Relaxed surfaces of Pr2BC2 (I4/mmm)

Miller indices refer to the conventional cell with roughly a = 3.8 Å, c = 11.4 Å. A slab's termination, or an adsorbate's site, needn't be the most stable one. Unless it was free, the lattice is the bulk crystal's, which may come from another functional.

A (110) slab (6 B, 12 C and 12 Pr atoms), relaxed in r2SCAN:
30
Lattice="5.4752 0 0 -2.7376 5.5702 0 0 0 29.2481" pbc="T T F"
B 0 0 7.83
C 0 1.48 7.845
C 2.738 4.09 7.845
Pr 2.738 1.66 7.877
Pr 0 3.91 7.877
B 2.738 0 10.488
C 2.738 1.484 10.477
C 0 4.086 10.477
Pr 0 1.61 10.556
Pr 2.738 3.96 10.556
B 0 0 13.259
C 0 1.482 13.263
Pr 2.738 1.618 13.258
Pr 0 3.952 13.258
C 2.738 4.088 13.263
B 2.738 0 15.989
C 2.738 1.482 15.985
Pr 0 1.618 15.99
Pr 2.738 3.952 15.99
C 0 4.088 15.985
Pr 2.738 1.61 18.692
Pr 0 3.96 18.692
B 0 0 18.76
C 0 1.484 18.771
C 2.738 4.086 18.771
B 2.738 0 21.419
C 2.738 1.48 21.403
Pr 0 1.66 21.371
Pr 2.738 3.91 21.371
C 0 4.09 21.403

A (103) slab (12 B, 24 C and 24 Pr atoms), relaxed in r2SCAN:
60
Lattice="3.8716 0 0 0 16.0937 0 0 0 31.0979" pbc="T T F"
Pr 3.246 5.304 8.395
Pr 2.504 13.351 8.395
C 1.303 6.83 8.576
C 0.575 14.877 8.576
Pr 3.745 1.795 8.692
Pr 2.004 9.842 8.692
B 0.398 7.779 9.148
B 1.48 15.826 9.148
C 1.867 0.841 9.999
C 0.011 8.888 9.999
C 3.746 3.794 10.38
C 2.004 11.841 10.38
Pr 1.944 7.251 11.301
Pr 3.805 15.297 11.301
B 3.81 4.82 11.444
B 1.939 12.867 11.444
Pr 1.825 2.505 11.707
Pr 0.053 10.552 11.707
C 0.007 5.843 12.521
C 1.871 13.89 12.521
C 3.777 1.071 13.107
C 1.972 9.118 13.107
Pr 1.932 4.612 14.069
Pr 3.817 12.658 14.069
B 3.816 2.077 14.188
B 1.934 10.124 14.188
Pr 0.009 7.623 14.335
Pr 1.869 15.67 14.335
C 3.848 3.101 15.267
C 1.901 11.147 15.267
C 1.931 6.353 15.805
C 3.818 14.4 15.805
Pr 1.899 1.831 16.737
Pr 3.851 9.877 16.737
B 1.934 7.377 16.885
B 3.815 15.424 16.885
Pr 3.85 4.842 17.003
Pr 1.899 12.889 17.003
C 3.804 0.336 17.966
C 1.946 8.383 17.966
C 1.899 3.611 18.551
C 3.85 11.657 18.551
Pr 0.025 6.95 19.367
Pr 1.852 14.997 19.367
B 1.941 4.635 19.628
B 3.808 12.682 19.628
Pr 3.833 2.202 19.772
Pr 1.916 10.249 19.772
C 1.982 5.661 20.693
C 3.768 13.708 20.693
C 1.899 0.566 21.075
C 3.85 8.613 21.075
B 1.512 1.676 21.925
B 0.366 9.723 21.925
Pr 1.971 7.659 22.381
Pr 3.778 15.706 22.381
C 0.608 2.626 22.496
C 1.27 10.673 22.496
Pr 2.537 4.155 22.67
Pr 3.213 12.201 22.67

A (101) slab (4 B, 8 C and 8 Pr atoms), relaxed in r2SCAN:
20
Lattice="3.8716 0 0 -1.9358 5.8969 0 0 0 29.1253" pbc="T T F"
Pr 1.935 0.779 7.959
C 1.935 3.169 8.7
B 1.935 4.564 9.088
C -0.001 0.139 9.458
Pr 0 2.504 10.384
Pr 0 5.52 11.47
C 1.936 1.957 12.269
B 1.936 3.36 12.735
C 1.935 4.769 13.203
Pr -0.001 1.185 14.036
Pr 0.001 4.254 15.09
C 1.937 0.671 15.922
B 1.936 2.08 16.391
C 1.936 3.482 16.856
Pr 1.936 5.817 17.655
Pr 0 2.936 18.741
C 0.001 5.3 19.667
B 1.936 0.876 20.037
C 1.937 2.27 20.425
Pr 1.936 4.661 21.167
